Relaxed point defects in Bi7O9Cs3Te3 (P63cm)

Each is one defect in a periodic cell, named by the atoms that it adds and removes. Nearby atoms may have rearranged, and its site needn't be the most stable one. Unless it was free, the lattice is the bulk crystal's, which may come from another functional.

One Bi vacancy (Bi27Cs12O36Te12, net moment 1 μB), relaxed in r2SCAN:
87
Lattice="-10.5321 0 0 5.2661 -9.1211 0 0 0 29.9549" pbc="T T T"
Bi -5.231 -2.48 0.046
Te -3.654 -5.48 1.23
Te -8.771 -2.515 1.562
Te 0.198 -0.903 3.032
Cs -1.728 -3.811 4.94
Cs -6.629 -6.417 5.004
Cs -6.844 -0.554 5.032
O -1.643 -0.525 5.925
O -4.104 -8.017 6.114
O 1.153 -2.168 6.08
O 0.999 -8.134 6.267
O -4.242 -2.078 6.344
O -1.531 -6.566 6.438
O 1.112 -5.148 6.373
O -4.174 -5.045 6.486
O -6.785 -3.61 6.468
Bi 0.18 -0.544 7.099
Bi -3.193 -0.514 7.308
Bi -3.348 -6.707 7.527
Bi 0.242 -6.651 7.493
Bi 1.888 -3.514 7.469
Bi -5.045 -3.53 7.585
Te 4.09 -7.272 9.321
Te -1.193 -2.7 9.484
Te -7.803 -0.497 9.474
Bi 0.084 -0.383 10.745
Cs -3.348 -6.13 12.499
Cs 1.931 -3.408 12.507
Cs -3.617 -0.195 12.501
O 4.414 -7.709 13.531
O -0.839 -1.796 13.579
O -8.605 -0.202 13.568
O -0.76 -7.772 13.919
O 1.789 -6.229 13.905
O -6.078 -4.689 13.893
O -3.463 -3.252 13.937
O -6.022 -1.715 13.95
O -0.814 -4.786 13.958
Bi 0.074 -0.177 14.666
Bi 3.649 -6.368 14.921
Bi -1.624 -3.122 14.971
Bi -7.064 -0.179 14.959
Bi 0.085 -6.281 15.074
Bi -5.191 -3.243 15.073
Te -3.881 -6.893 16.871
Te -2.58 -0.072 16.943
Te -9.201 -2.286 17.121
Bi -5.243 -9.066 18.299
Cs -1.616 -8.807 20.072
Cs -7.151 -5.628 20.056
Cs -1.906 -2.907 20.078
O 3.364 -8.811 21.123
O -4.386 -7.2 21.109
O -9.661 -1.286 21.136
O 0.784 -7.265 21.476
O -1.766 -5.727 21.483
O 0.84 -4.283 21.514
O -4.43 -4.189 21.466
O -7.041 -2.75 21.502
O -4.484 -1.213 21.503
Bi -5.317 -8.793 22.23
Bi 1.824 -8.796 22.514
Bi -3.623 -5.862 22.5
Bi -8.883 -2.618 22.529
Bi -0.051 -5.774 22.638
Bi -5.312 -2.733 22.637
Te -6.643 -6.42 24.446
Te -2.703 -8.709 24.541
Te -1.351 -1.829 24.624
Bi -5.326 -8.625 25.879
Cs 1.496 -8.526 27.38
Cs -3.405 -5.255 27.355
Cs -8.723 -2.586 27.454
O -6.252 -6.987 28.619
O -3.517 -8.591 28.677
O -0.864 -3.932 28.706
O -0.844 -7.019 28.778
O 1.705 -5.494 28.846
O -6.257 -3.855 28.797
O -3.531 -2.315 28.792
O -0.918 -0.852 28.759
O -6.085 -0.87 28.92
Bi -5.251 -8.397 29.84
Bi -1.842 -8.461 29.923
Bi -6.981 -5.484 29.878
Bi -0.093 -5.431 29.933
Bi -1.735 -2.426 29.887
